Relaxed point defects in Sr4HfO6 (R-3c)

Each is one defect in a periodic cell, named by the atoms that it adds and removes. Nearby atoms may have rearranged, and its site needn't be the most stable one. Unless it was free, the lattice is the bulk crystal's, which may come from another functional.

O in place of one Hf atom (Hf5O37Sr24, charge -1, atomic moments summing to 0.9 μB), loosely relaxed in r2SCAN:
66
Lattice="4.9622 -8.5948 0 -4.9622 -8.5948 0 0 0 -12.1205" pbc="T T T"
O -1.122 -12.707 -11.368
O 1.677 -11.838 -11.356
O -0.542 -9.863 -11.333
Sr 1.288 -14.545 -11.234
Sr -3.164 -11.092 -11.234
Sr -0.008 -5.698 -11.072
O -0.756 -1.655 -11.111
Sr 1.77 -8.713 -11.012
O -3.058 -8.342 -10.73
O 3.67 -7.035 -10.688
Hf 0.017 -11.483 -10.148
Sr 0.001 -17.135 -9.312
O -1.7 -5.869 -9.251
O 0.577 -4.082 -9.283
O 0.955 -7.06 -9.249
Sr -1.81 -14.017 -9.005
Sr 3.093 -11.783 -9.009
Sr -1.396 -8.598 -9.044
O 0.62 -13.031 -8.861
O -1.659 -11.206 -8.89
O 1.104 -10.137 -8.909
Hf -0.038 -5.708 -8.045
O -0.67 -15.619 -7.254
O 3.924 -9.922 -7.327
O -3.303 -8.796 -7.29
Sr 0.008 -11.437 -7.101
Sr 1.813 -8.374 -7.107
Sr -3.232 -5.985 -7.086
Sr 1.397 -2.8 -7.125
O -0.665 -7.271 -6.811
O 1.665 -5.445 -6.83
O -1.095 -4.363 -6.82
Hf -0.007 -0.016 -6.04
O 1.01 -12.832 -5.295
O -1.667 -11.598 -5.322
O 0.723 -9.879 -5.325
Sr -1.39 -14.37 -5.012
Sr 3.202 -11.23 -5.032
Sr -1.798 -8.808 -5.044
Sr -0.018 -5.697 -5.042
O 3.298 -8.382 -4.763
O -3.904 -7.306 -4.792
O 0.619 -1.607 -4.842
Hf 0.007 -11.458 -4.088
O -0.974 -7.098 -3.27
O 1.701 -5.967 -3.27
Sr 1.32 -8.594 -3.164
O -0.658 -4.193 -3.221
Sr -3.18 -5.548 -3.093
Sr 1.798 -3.188 -3.148
O -0.752 -12.91 -2.872
O -0.879 -10.012 -2.897
O 1.716 -11.236 -2.843
Sr -4.876 -8.631 -2.752
Hf 0.052 -5.788 -2.01
O -3.383 -10.08 -1.461
O 0.559 -15.327 -1.432
Sr -0.022 -11.412 -1.058
O 3.261 -9.167 -0.955
Sr -1.491 -3.107 -1.044
Sr -1.815 -8.318 -0.86
Sr 3.266 -5.973 -0.892
O 0.796 -7.296 -0.789
O -1.651 -5.642 -0.792
O 0.939 -4.356 -0.782
O 4.411 -9.194 -0.011

O in place of one Hf atom (Hf5O37Sr24, charge -3, atomic moments summing to 0.9 μB), loosely relaxed in r2SCAN:
66
Lattice="4.9622 -8.5948 0 -4.9622 -8.5948 0 0 0 -12.1205" pbc="T T T"
O -1.068 -12.735 -11.4
O 1.691 -11.765 -11.366
Sr -3.064 -10.992 -11.407
O -0.559 -9.886 -11.405
Sr 1.268 -14.511 -11.3
O 4.047 -9.748 -11.333
Sr 1.777 -8.698 -11.209
Sr -0.05 -5.555 -11.037
O 3.698 -7.047 -10.757
O -2.991 -8.231 -10.744
O -0.395 -2.284 -10.569
Hf 0.032 -11.465 -10.182
Sr -4.921 -8.577 -9.362
O 0.929 -7.081 -9.261
O -1.679 -5.831 -9.169
Sr -1.353 -8.58 -9.07
Sr 3.138 -5.434 -9.051
O 0.73 -4.215 -9.134
O 0.594 -13.029 -8.887
Sr 3.062 -11.804 -8.905
O -1.657 -11.163 -8.937
O 1.095 -10.138 -8.921
Hf 0.003 -5.746 -7.995
O -0.652 -15.641 -7.332
O 3.939 -9.95 -7.31
O -3.278 -8.803 -7.296
Sr 1.402 -2.782 -7.157
Sr -0.032 -11.425 -7.137
Sr 1.844 -8.397 -7.125
Sr -3.262 -5.995 -7.111
O -0.609 -7.343 -6.755
O 1.71 -5.506 -6.753
O -1.077 -4.403 -6.74
Hf 0 -0.003 -6.048
O 0.866 -12.908 -5.387
O -1.697 -11.462 -5.358
O 0.856 -9.975 -5.377
Sr -1.385 -14.363 -5.013
Sr 3.228 -11.22 -5.017
Sr -1.815 -8.796 -5.011
Sr 0.014 -5.731 -4.997
O 3.288 -8.303 -4.855
O -3.89 -7.285 -4.841
O 0.59 -1.578 -4.845
Hf 0.014 -11.451 -4.125
Sr 1.359 -8.543 -3.166
O -1.046 -7.033 -3.225
O 1.685 -5.989 -3.223
O -0.597 -4.132 -3.249
Sr -3.164 -5.503 -3.116
Sr 1.784 -3.095 -3.136
O -0.87 -12.863 -2.922
O 1.704 -11.517 -2.928
O -0.725 -9.965 -2.927
Sr -4.95 -8.592 -2.642
Hf 0.014 -5.695 -1.975
O 0.539 -15.205 -1.45
O -3.422 -10.005 -1.508
O 2.908 -9.101 -1.458
Sr 0.038 -11.447 -1.107
Sr 3.207 -5.96 -0.952
Sr -1.444 -2.866 -1.027
Sr -1.803 -8.3 -0.935
O -1.678 -5.513 -0.794
O 0.985 -4.31 -0.794
O 0.673 -7.174 -0.704

O in place of one Hf atom (Hf5O37Sr24, charge +1, atomic moments summing to 2.6 μB), relaxed in r2SCAN:
66
Lattice="4.9622 -8.5948 0 -4.9622 -8.5948 0 0 0 -12.1205" pbc="T T T"
O -0.918 -12.921 -11.335
O 1.715 -11.554 -11.298
O -0.732 -9.971 -11.347
Sr 1.447 -14.338 -11.175
Sr -3.04 -11.239 -11.242
Sr 1.502 -8.8 -11.081
O 3.66 -7.435 -11.125
Sr 0.005 -5.61 -11.092
O -3.084 -8.173 -10.761
O -0.372 -2.323 -10.57
Hf 0.009 -11.507 -10.101
O 1.082 -7.024 -9.324
O -1.661 -5.894 -9.29
O 0.715 -4.149 -9.254
Sr -0.002 -0.17 -9.322
Sr -1.792 -14.049 -8.965
Sr -1.414 -8.653 -9.01
O 0.672 -13.031 -8.851
Sr 3.065 -11.775 -8.902
O -1.672 -11.304 -8.878
O 0.971 -10.083 -8.872
Hf -0.011 -5.759 -8.05
O -0.645 -15.663 -7.385
O 3.892 -9.949 -7.28
O -3.306 -8.858 -7.339
Sr -0.012 -11.441 -7.057
Sr 1.806 -8.392 -7.082
Sr -3.22 -5.981 -7.101
Sr 1.391 -2.855 -7.089
O -0.649 -7.317 -6.87
O 1.709 -5.516 -6.854
O -1.005 -4.404 -6.819
Hf 4.949 -8.598 -6.098
O 1.077 -12.765 -5.272
O -1.674 -11.686 -5.259
O 0.612 -9.835 -5.282
Sr -1.374 -14.348 -5.03
Sr 3.223 -11.213 -5.02
Sr -1.829 -8.807 -5.033
Sr 0.033 -5.733 -5.045
O -3.948 -7.233 -4.858
O 3.298 -8.365 -4.805
O 0.662 -1.531 -4.815
Hf 0.016 -11.423 -4.05
O -1.03 -7.054 -3.261
O -0.616 -4.154 -3.26
O 1.708 -5.985 -3.228
Sr -3.108 -5.452 -3.163
Sr -3.16 -11.692 -3.109
Sr 1.294 -8.555 -3.149
Sr -4.946 -8.583 -2.909
O -0.598 -13.008 -2.833
O 1.738 -11.114 -2.83
O -0.996 -10.089 -2.822
Hf -0.006 -5.73 -2.007
O 0.741 -15.386 -1.364
O -3.81 -10.089 -1.304
Sr 3.224 -5.884 -1.086
Sr 0.085 -11.454 -1.03
O 3.219 -8.763 -0.96
Sr -1.876 -8.375 -0.975
Sr -1.264 -2.838 -0.882
O 0.545 -7.318 -0.774
O -1.676 -5.392 -0.802
O 1.119 -4.402 -0.829
O 4.257 -8.298 -0.03

Sr in place of one O atom (Hf6O35Sr25, charge +2), loosely relaxed in r2SCAN:
66
Lattice="4.9622 -8.5948 0 -4.9622 -8.5948 0 0 0 -12.1205" pbc="T T T"
O -1.017 -12.714 -11.482
O 1.754 -11.601 -11.359
O -0.586 -9.795 -11.31
Sr -3.212 -11.179 -11.225
Sr 1.443 -14.313 -11.117
Sr 1.827 -8.781 -11.119
Sr -0.043 -5.77 -11.108
O -3.215 -8.373 -10.978
O 3.975 -7.206 -10.867
O -0.607 -1.53 -10.895
Hf 0.065 -11.416 -10.157
Sr -1.876 -13.81 -9.612
O -1.636 -6.056 -9.269
O 0.64 -4.17 -9.343
Sr -4.755 -8.614 -9.153
Sr -1.416 -8.63 -9.171
O 1.187 -7.039 -9.193
O 0.747 -13.019 -9.074
Sr 3.205 -11.604 -9.133
O -1.682 -11.293 -8.952
O 1.017 -10.205 -8.873
Hf -0.005 -5.699 -8.079
Sr 2.983 -7.08 -7.458
O 3.811 -9.583 -7.397
O -3.246 -8.894 -7.25
Sr -0.131 -11.958 -7.098
Sr 1.49 -2.915 -7.081
Sr 1.179 -8.97 -6.976
Sr -3.042 -6.001 -7
O -1.002 -4.326 -6.866
O -0.633 -7.285 -6.807
O 1.701 -5.35 -6.817
Hf -4.834 -8.712 -5.99
O 1.095 -12.83 -5.166
O -1.689 -11.759 -5.172
O 0.542 -9.912 -5.092
O 3.257 -8.115 -5.119
Sr 3.171 -11.375 -4.966
Sr 0.096 -5.722 -5.018
Sr -1.746 -8.81 -4.903
O -3.872 -7.35 -4.769
O 0.54 -1.656 -4.823
Sr -1.295 -14.274 -4.71
Hf 0.007 -11.487 -3.973
O -0.957 -7.092 -3.236
O 1.737 -5.937 -3.166
O -0.636 -4.181 -3.234
Sr 1.363 -8.57 -2.957
Sr 4.855 -8.606 -3.013
Sr -3.138 -5.555 -2.964
Sr 1.766 -3.068 -2.969
O 1.739 -11.168 -2.818
O -1.077 -10.135 -2.767
O -0.569 -13.051 -2.708
Hf 0.02 -5.724 -1.984
O 0.639 -15.631 -1.275
O -3.986 -9.932 -1.268
O 3.252 -8.774 -1.196
Sr 0.084 -11.364 -1.014
Sr -1.765 -8.377 -1.01
Sr 3.219 -5.904 -1.031
Sr -1.391 -2.855 -1
O 0.652 -7.303 -0.77
O -1.683 -5.515 -0.791
O 1.028 -4.379 -0.743
Hf -0.001 -17.149 -0.026

Sr in place of one O atom (Hf6O35Sr25, charge +4), loosely relaxed in r2SCAN:
66
Lattice="4.9622 -8.5948 0 -4.9622 -8.5948 0 0 0 -12.1205" pbc="T T T"
Hf 4.873 -8.58 -11.989
Sr -3.102 -11.263 -11.567
O -1.097 -12.751 -11.381
Sr 1.361 -14.185 -11.32
O -0.759 -9.892 -11.257
O 1.597 -11.694 -11.185
Sr 1.685 -8.732 -11.065
Sr -0.166 -5.628 -11.115
O -0.596 -1.71 -10.973
O 3.775 -7.228 -10.883
O -3.475 -8.319 -10.625
Hf -0.145 -11.424 -10.05
O 0.843 -7.037 -9.351
Sr 2.801 -5.248 -9.387
O 0.595 -4.075 -9.251
Sr 3.023 -11.652 -9.169
O -1.793 -5.804 -9.187
Sr -1.368 -8.472 -9.065
Sr 0.809 -1.564 -9.039
Sr 0.158 -15.775 -8.928
O 0.281 -13.263 -8.825
O -1.846 -11.175 -8.801
O 0.95 -10.229 -8.775
Hf -0.053 -5.694 -8.061
O 3.956 -9.217 -7.668
O -3.365 -8.436 -7.335
Sr -0.071 -11.588 -7.013
Sr 1.649 -8.45 -7.041
O 1.819 -5.65 -6.939
O -0.702 -7.204 -6.801
Sr -2.919 -5.833 -6.731
O -0.87 -4.272 -6.722
Sr 1.545 -3.229 -6.692
Hf 0.038 -0.111 -5.991
O 0.521 -9.89 -5.257
O 1.121 -12.759 -5.177
O -1.688 -11.855 -5.121
Sr -1.705 -8.776 -4.988
Sr 0.142 -5.795 -5
O 0.821 -15.745 -4.925
Sr 3.177 -11.294 -4.877
O 3.268 -8.417 -4.942
O 0.689 -1.616 -4.93
Sr -1.382 -14.357 -4.776
Hf 0.013 -11.442 -3.971
O -1.1 -7.039 -3.27
O -0.561 -4.137 -3.265
O 1.713 -6.045 -3.159
Sr 1.762 -14.083 -2.96
Sr -3.174 -11.67 -2.976
Sr 1.396 -8.604 -2.96
Sr 4.926 -8.557 -2.95
O 1.713 -11.198 -2.79
O -1.047 -10.093 -2.777
O -0.602 -13.027 -2.719
Hf -0.023 -5.734 -2.01
O -3.933 -9.877 -1.232
O 3.25 -8.805 -1.177
O 0.649 -15.646 -1.146
Sr 0.061 -11.377 -0.974
Sr -1.819 -8.337 -1.047
Sr 3.169 -5.951 -1
Sr -1.412 -2.827 -1.028
O -1.743 -5.41 -0.839
O 1.04 -4.414 -0.814
O 0.517 -7.294 -0.74

Sr in place of one O atom (Hf6O35Sr25, charge -2, atomic moments summing to 0.9 μB), loosely relaxed in r2SCAN:
66
Lattice="4.9622 -8.5948 0 -4.9622 -8.5948 0 0 0 -12.1205" pbc="T T T"
O -0.991 -12.797 -11.457
O 1.713 -11.698 -11.443
O -0.64 -9.816 -11.333
Sr 1.442 -14.327 -11.135
Sr -3.243 -11.228 -11.116
Sr 1.818 -8.808 -11.148
Sr 0.018 -5.815 -11.103
O 3.885 -7.227 -11.04
O -0.725 -1.546 -11.003
O -3.299 -8.346 -10.937
Hf 0.038 -11.455 -10.164
Sr -1.783 -13.991 -9.483
O -1.699 -6.01 -9.388
O 0.564 -4.155 -9.424
Sr 3.17 -11.666 -9.183
O 1.121 -7.033 -9.155
O 1.152 -10.185 -9.089
Sr -1.595 -8.621 -9.144
Sr -0.049 -0.105 -9.1
O 0.753 -13.005 -9.033
O -1.661 -11.382 -9.017
Hf -0.09 -5.642 -8.099
O -3.316 -8.773 -7.294
O 3.738 -9.635 -7.164
Sr 0.934 -8.927 -7.176
Sr 1.547 -2.799 -7.169
Sr -3.172 -5.97 -7.07
Sr -0.143 -11.884 -7.045
Sr 2.81 -6.998 -7.007
O -1.195 -4.269 -6.968
O -0.808 -7.165 -6.868
O 1.482 -5.155 -6.889
Hf -4.814 -8.67 -5.945
O 1.123 -12.865 -5.108
O -1.625 -11.8 -5.073
Sr 3.177 -11.245 -5.082
O 0.782 -10.012 -5.145
Sr 0.035 -5.656 -5.052
Sr -1.665 -8.801 -5.013
O 0.691 -1.701 -4.856
O 3.474 -8.24 -4.719
O -3.735 -7.344 -4.733
Sr -1.202 -14.304 -4.58
Hf 0.083 -11.471 -3.97
O -0.946 -7.062 -3.218
O -0.625 -4.143 -3.179
Sr 1.512 -8.52 -3.121
O 1.753 -5.823 -3.144
Sr -3.14 -11.693 -2.987
Sr -4.837 -8.679 -2.984
Sr -3.075 -5.531 -2.967
O -1.034 -10.096 -2.81
O -0.515 -13.044 -2.656
O 1.75 -11.2 -2.742
Hf 0.053 -5.722 -1.992
O 0.718 -15.638 -1.28
O 3.329 -8.811 -1.314
O -3.857 -9.977 -1.196
Sr 0.034 -11.359 -1.009
Sr -1.745 -8.372 -1.018
Sr 3.24 -5.926 -1.013
Sr -1.394 -2.863 -1.013
O 0.698 -7.33 -0.801
O -1.65 -5.55 -0.765
O 1.048 -4.403 -0.708
Hf 0.003 -17.172 -0.02

Sr in place of one O atom (Hf6O35Sr25, charge -4), loosely relaxed in r2SCAN:
66
Lattice="4.9622 -8.5948 0 -4.9622 -8.5948 0 0 0 -12.1205" pbc="T T T"
O -0.871 -12.816 -11.505
O 1.761 -11.573 -11.453
O -0.642 -9.837 -11.422
Sr 1.478 -14.351 -11.077
Sr -3.231 -11.25 -11.142
Sr 1.816 -8.738 -11.146
Sr 0.021 -5.731 -11.063
O -3.242 -8.398 -10.957
O 3.93 -7.265 -11.04
O -0.635 -1.587 -10.978
Hf 0.079 -11.418 -10.207
Sr -1.815 -13.988 -9.623
O -1.662 -6.094 -9.305
O 0.562 -4.099 -9.25
O 0.928 -12.866 -9.069
Sr 3.172 -11.585 -9.091
O -1.642 -11.334 -9.08
O 1.01 -10.028 -9.119
Sr -4.895 -8.684 -9.114
Sr -1.473 -8.661 -9.121
O 1.169 -6.969 -9.124
Hf -0.074 -5.685 -8.034
O -3.266 -8.912 -7.261
O 3.743 -9.669 -7.237
Sr 2.939 -6.889 -7.207
Sr -0.075 -11.873 -7.105
Sr 1.196 -8.96 -7.097
Sr -3.158 -6.037 -7.091
Sr 1.612 -2.914 -7.142
O -1.205 -4.315 -6.887
O -0.731 -7.279 -6.815
O 1.442 -5.254 -6.657
Hf -4.839 -8.716 -5.964
O 1.087 -12.837 -5.1
O -1.64 -11.651 -5.128
Sr 3.161 -11.297 -5.071
O 0.712 -9.885 -5.029
Sr -1.694 -8.861 -5.029
Sr -0.105 -5.716 -5.007
O 3.385 -8.174 -4.858
O 0.58 -1.734 -4.797
Sr -1.314 -14.243 -4.706
O -3.738 -7.382 -4.75
Hf 0.05 -11.448 -3.979
O -0.978 -7.117 -3.185
O 1.679 -5.874 -3.188
O -0.728 -4.182 -3.193
Sr 1.475 -8.52 -3.04
Sr -3.135 -5.578 -2.978
Sr 1.78 -3.085 -2.996
Sr 0.024 -0.041 -3.009
O 1.743 -11.183 -2.761
O -1.067 -10.128 -2.754
O -0.582 -13.038 -2.708
Hf 0.004 -5.721 -1.958
O 0.709 -15.633 -1.255
O 3.282 -8.819 -1.265
O -3.888 -9.984 -1.248
Sr 0.067 -11.393 -1.037
Sr -1.761 -8.398 -1.027
Sr 3.227 -5.936 -1.024
Sr -1.395 -2.849 -1.016
O 0.669 -7.312 -0.796
O -1.687 -5.511 -0.767
O 1.034 -4.35 -0.792
Hf -4.935 -8.602 -0.026

Sr in place of one O atom (Hf6O35Sr25, charge +3, atomic moments summing to 0.3 μB), loosely relaxed in r2SCAN:
66
Lattice="4.9622 -8.5948 0 -4.9622 -8.5948 0 0 0 -12.1205" pbc="T T T"
Hf 4.893 -8.565 -11.981
Sr 1.303 -14.054 -11.519
Sr -3.103 -11.25 -11.508
O -1.085 -12.739 -11.403
O 1.6 -11.614 -11.261
O -0.745 -9.854 -11.303
Sr -0.182 -5.637 -11.096
Sr 1.744 -8.745 -11.05
O -0.698 -1.646 -10.97
O 3.922 -7.168 -10.82
O -3.384 -8.433 -10.719
Hf -0.132 -11.401 -10.091
O 0.866 -7.033 -9.35
Sr 2.86 -5.323 -9.267
O -1.86 -5.909 -9.18
O 0.53 -4.101 -9.236
Sr 2.933 -11.771 -9.059
Sr -1.325 -8.556 -9.072
Sr 0.669 -1.54 -9.05
Sr 0.641 -15.512 -9.048
O 0.452 -13.07 -8.921
O -1.869 -11.186 -8.86
O 0.904 -10.15 -8.802
Hf -0.081 -5.74 -8.039
O -3.44 -8.494 -7.392
O 3.951 -9.925 -7.302
Sr 1.714 -8.459 -7.056
Sr -0.115 -11.573 -7.035
O 1.701 -5.584 -6.907
O -0.697 -7.286 -6.799
O -0.969 -4.386 -6.7
Sr 1.406 -3.167 -6.679
Sr -2.954 -5.918 -6.577
Hf -0.007 -0.086 -6.031
O 0.548 -9.899 -5.282
O 1.083 -12.767 -5.184
O -1.712 -11.817 -5.152
Sr 3.174 -11.265 -4.97
Sr 0.135 -5.834 -4.994
Sr -1.366 -14.366 -4.864
Sr -1.755 -8.811 -4.944
O 3.253 -8.353 -4.914
O 0.719 -1.531 -4.853
O -4.016 -7.229 -4.793
Hf 0.009 -11.436 -3.994
O -0.563 -4.139 -3.294
O -1.075 -7.047 -3.24
O 1.721 -6.005 -3.16
Sr 1.768 -14.083 -2.99
Sr -3.189 -11.659 -2.98
Sr 1.4 -8.575 -2.973
Sr 4.917 -8.57 -2.958
O 1.703 -11.149 -2.81
O -1.069 -10.08 -2.806
O -0.592 -13.014 -2.726
Hf -0.014 -5.708 -2.007
O 0.67 -15.633 -1.173
O -3.956 -9.895 -1.218
O 3.235 -8.733 -1.156
Sr 0.028 -11.314 -1.013
Sr -1.829 -8.328 -1.02
Sr 3.153 -5.944 -1.011
Sr -1.41 -2.78 -1.043
O -1.741 -5.365 -0.855
O 1.031 -4.395 -0.793
O 0.525 -7.263 -0.731

Sr in place of one O atom (Hf6O35Sr25, charge +1, atomic moments summing to 0.5 μB), loosely relaxed in r2SCAN:
66
Lattice="4.9622 -8.5948 0 -4.9622 -8.5948 0 0 0 -12.1205" pbc="T T T"
O -0.984 -12.733 -11.492
O 1.752 -11.603 -11.397
O -0.6 -9.795 -11.347
Sr -3.207 -11.183 -11.212
Sr 1.443 -14.32 -11.1
Sr 1.827 -8.779 -11.123
Sr -0.02 -5.777 -11.09
O -3.239 -8.393 -10.948
O 3.955 -7.214 -10.911
O -0.63 -1.546 -10.916
Hf 0.075 -11.405 -10.18
Sr -1.88 -13.81 -9.635
O -1.636 -6.072 -9.282
O 0.626 -4.167 -9.319
O 1.214 -7.026 -9.175
O 0.817 -12.951 -9.064
Sr 3.19 -11.626 -9.124
Sr -4.818 -8.651 -9.133
Sr -1.431 -8.645 -9.149
O -1.672 -11.287 -8.996
O 1.035 -10.134 -8.961
Hf -0.012 -5.72 -8.053
Sr 3.034 -6.971 -7.379
O 3.788 -9.668 -7.329
O -3.239 -8.962 -7.258
Sr -0.14 -11.884 -7.111
Sr 1.503 -2.941 -7.076
Sr 1.221 -8.959 -7.018
Sr -3.106 -5.982 -7.049
O -1.067 -4.35 -6.878
O -0.657 -7.311 -6.82
O 1.59 -5.36 -6.73
Hf -4.827 -8.732 -5.986
O 1.081 -12.818 -5.176
O -1.67 -11.701 -5.173
O 0.606 -9.869 -5.063
Sr 3.172 -11.355 -5.001
O 3.306 -8.13 -5.041
Sr 0.006 -5.738 -4.999
Sr -1.732 -8.837 -4.946
O -3.84 -7.353 -4.795
O 0.562 -1.703 -4.81
Sr -1.314 -14.243 -4.702
Hf 0.022 -11.461 -3.991
O -0.978 -7.103 -3.202
O 1.712 -5.919 -3.176
O -0.665 -4.185 -3.209
Sr 1.401 -8.554 -2.988
Sr 4.907 -8.606 -3.013
Sr -3.136 -5.542 -2.961
Sr 1.774 -3.078 -2.979
O 1.739 -11.179 -2.807
O -1.078 -10.131 -2.769
O -0.574 -13.04 -2.723
Hf 0.014 -5.727 -1.971
O 0.659 -15.63 -1.264
O -3.966 -9.943 -1.261
O 3.27 -8.777 -1.228
Sr 0.071 -11.368 -1.026
Sr -1.768 -8.379 -1.016
Sr 3.226 -5.912 -1.035
Sr -1.392 -2.853 -1.009
O 0.67 -7.3 -0.767
O -1.677 -5.519 -0.763
O 1.034 -4.385 -0.737
Hf 0 -17.163 -0.021

Sr in place of one O atom (Hf6O35Sr25, charge -1, atomic moments summing to 1.3 μB), loosely relaxed in r2SCAN:
66
Lattice="4.9622 -8.5948 0 -4.9622 -8.5948 0 0 0 -12.1205" pbc="T T T"
O -1.023 -12.767 -11.466
O 1.705 -11.718 -11.43
O -0.646 -9.805 -11.3
Sr 1.424 -14.299 -11.168
Sr -3.24 -11.235 -11.139
Sr 1.802 -8.823 -11.136
Sr -0.008 -5.835 -11.123
O 3.864 -7.216 -11.027
O -0.707 -1.537 -10.958
O -3.316 -8.293 -10.919
Hf 0.013 -11.469 -10.149
Sr 3.096 -5.393 -9.478
O 0.592 -4.171 -9.455
O -1.7 -5.948 -9.365
Sr -1.644 -8.578 -9.208
O 1.037 -7.102 -9.163
Sr -1.776 -3.076 -9.199
O 1.191 -10.26 -9.068
Sr 4.867 -8.592 -9.097
O 0.649 -13.082 -9.046
O -1.695 -11.357 -9.012
Hf -0.06 -5.636 -8.107
O -3.344 -8.624 -7.347
O 3.856 -9.674 -7.165
Sr 0.696 -8.993 -7.227
Sr 1.47 -2.767 -7.215
Sr -0.266 -12.023 -7.038
Sr -3.102 -5.947 -7.031
O 1.643 -5.171 -7.003
Sr 2.714 -7.199 -6.925
O -1.074 -4.226 -6.95
O -0.795 -7.096 -6.825
Hf -4.758 -8.671 -5.93
O 0.766 -10.036 -5.181
O 1.144 -12.862 -5.136
Sr 3.167 -11.212 -5.102
Sr 0.125 -5.587 -5.063
O -1.632 -11.912 -5.048
Sr -1.654 -8.737 -4.95
O 0.773 -1.666 -4.846
O 3.497 -8.28 -4.714
O -3.742 -7.31 -4.708
Sr -1.144 -14.357 -4.536
Hf 0.084 -11.479 -3.98
O -0.926 -7.027 -3.254
O -0.586 -4.116 -3.183
Sr 1.515 -8.531 -3.11
O 1.785 -5.842 -3.131
Sr -3.111 -11.7 -2.979
Sr -4.821 -8.702 -2.971
Sr -3.053 -5.514 -2.965
O 1.754 -11.19 -2.76
O -1.025 -10.086 -2.836
O -0.475 -13.041 -2.634
Hf 0.067 -5.715 -2.001
O 0.705 -15.644 -1.275
O 3.331 -8.833 -1.295
O -3.846 -9.971 -1.165
Sr 0.041 -11.33 -1.007
Sr -1.748 -8.354 -1.025
Sr 3.244 -5.911 -1.003
Sr -1.398 -2.863 -1.016
O 0.684 -7.343 -0.818
O -1.648 -5.548 -0.786
O 1.05 -4.408 -0.702
Hf -0.007 -17.17 -0.012

Hf in place of one O atom (Hf7O35Sr24, charge +2, atomic moments summing to 1.2 μB), loosely relaxed in r2SCAN:
66
Lattice="4.9622 -8.5948 0 -4.9622 -8.5948 0 0 0 -12.1205" pbc="T T T"
O -0.935 -12.802 -11.446
O -0.648 -9.95 -11.256
O 1.701 -11.795 -11.166
Sr 1.218 -14.341 -11.101
Sr -3.246 -11.167 -11.139
Sr 1.721 -8.879 -11.139
O 3.896 -7.281 -11.063
Sr -0.465 -5.805 -11.117
O -3.265 -8.317 -10.934
O -0.617 -1.57 -10.884
Sr 2.445 -5.566 -10.352
Hf -0.076 -11.484 -10.058
O 0.761 -7.177 -9.418
O 0.57 -4.229 -9.37
Sr -0.017 -17.106 -9.122
Sr -1.468 -8.6 -9.077
O -1.819 -5.87 -9.101
Sr -1.715 -3.022 -9.103
O 0.251 -13.306 -8.765
O -1.73 -11.188 -8.847
O 1.069 -10.278 -8.822
Hf -0.047 -5.763 -8.099
Hf -1.224 -14.2 -7.743
O 3.973 -9.877 -7.314
O -3.298 -8.671 -7.301
Sr 1.745 -8.505 -7.057
Sr 1.429 -2.871 -7.094
Sr 0.01 -11.438 -6.975
O 1.887 -5.618 -6.982
O -0.574 -7.274 -6.774
Sr -2.976 -5.98 -6.805
O -0.802 -4.363 -6.76
Hf -4.91 -8.649 -6.028
O 1.183 -12.765 -5.195
O -1.63 -11.778 -5.168
O 0.643 -9.868 -5.223
Sr 3.285 -11.309 -4.989
Sr -1.699 -8.786 -4.979
Sr 0.257 -5.733 -5.015
O 0.732 -1.591 -4.889
O 3.319 -8.374 -4.841
O -3.908 -7.274 -4.766
Sr -1.172 -14.397 -4.656
Hf 0.093 -11.446 -3.991
O -0.914 -7.056 -3.283
O -0.461 -4.139 -3.195
O 1.803 -5.977 -3.119
Sr -3.08 -11.693 -3.002
Sr 1.452 -8.618 -3.012
Sr -3.085 -5.556 -3.004
Sr 0.039 -0.134 -3.036
O 1.784 -11.202 -2.801
O -0.977 -10.115 -2.775
O -0.506 -13.021 -2.725
Hf 0.066 -5.759 -1.962
O 0.667 -15.696 -1.306
O 3.289 -8.891 -1.254
O -3.905 -10.035 -1.214
Sr 3.325 -5.985 -1.181
Sr 0.134 -11.42 -0.976
Sr -1.773 -8.424 -1.045
Sr -1.368 -2.897 -1.023
O -1.748 -5.485 -0.917
O 0.552 -7.371 -0.721
O 1.061 -4.545 -0.557
Hf 0.002 -0.042 -0.046

Hf in place of one O atom (Hf7O35Sr24, charge +4), loosely relaxed in r2SCAN:
66
Lattice="4.9622 -8.5948 0 -4.9622 -8.5948 0 0 0 -12.1205" pbc="T T T"
O -0.851 -12.764 -11.353
Sr 1.345 -14.27 -11.248
O 1.72 -11.694 -11.188
Sr -3.293 -11.177 -11.204
O -0.614 -9.755 -11.212
Sr 1.798 -8.706 -11.227
Sr -0.236 -5.773 -11.172
O 3.86 -7.184 -11.072
O -3.292 -8.232 -10.98
O -0.593 -1.469 -10.909
Hf -0.064 -11.295 -10.161
Sr 2.81 -5.382 -9.744
O 0.755 -7.21 -9.428
O 0.576 -4.217 -9.423
Sr -0.049 -16.97 -9.171
Sr -1.574 -8.499 -9.173
O -1.86 -5.863 -9.216
Sr -1.659 -3.008 -9.196
O -1.699 -11.395 -8.935
O 1.08 -10.666 -8.641
Hf -0.118 -5.781 -8.18
O -0.11 -14.309 -8.12
O 4.058 -9.937 -7.382
Sr 1.513 -8.797 -7.26
O -3.301 -8.687 -7.335
O 1.775 -5.42 -7.182
Sr 1.378 -2.939 -7.236
Sr -0.182 -11.889 -6.984
Hf 3.418 -6.361 -6.998
O -0.579 -7.291 -6.838
Sr -2.94 -6.006 -6.777
O -0.88 -4.429 -6.799
Hf -4.79 -8.854 -6.052
O 3.35 -7.796 -5.596
O 0.718 -9.94 -5.294
O 1.104 -12.879 -5.07
O -1.636 -11.698 -5.069
Sr 3.227 -11.459 -5.055
Sr 0.355 -5.741 -5.077
Sr -1.595 -8.783 -5.006
O -3.931 -7.375 -4.837
O 0.578 -1.699 -4.838
Sr -0.933 -14.336 -4.186
Hf 0.113 -11.363 -3.976
O -0.904 -7.004 -3.344
O -0.478 -4.161 -3.277
O 1.853 -5.992 -3.119
Sr -3.066 -11.656 -2.978
Sr -2.992 -5.51 -2.972
Sr -0.006 -0.135 -3.022
Sr 1.374 -8.552 -2.923
O 1.834 -11.144 -2.816
O -0.873 -9.956 -2.787
O -0.568 -12.795 -2.535
Hf 0.088 -5.7 -2.034
O 0.625 -15.619 -1.397
O -3.901 -9.926 -1.257
O 3.275 -8.845 -1.275
Sr -1.78 -8.324 -1.072
Sr 0.189 -11.263 -0.979
Sr 3.244 -5.824 -0.988
Sr -1.343 -2.849 -1.039
O -1.699 -5.478 -0.899
O 0.592 -7.337 -0.808
O 1.062 -4.421 -0.688
Hf -0.007 -17.132 -0.07
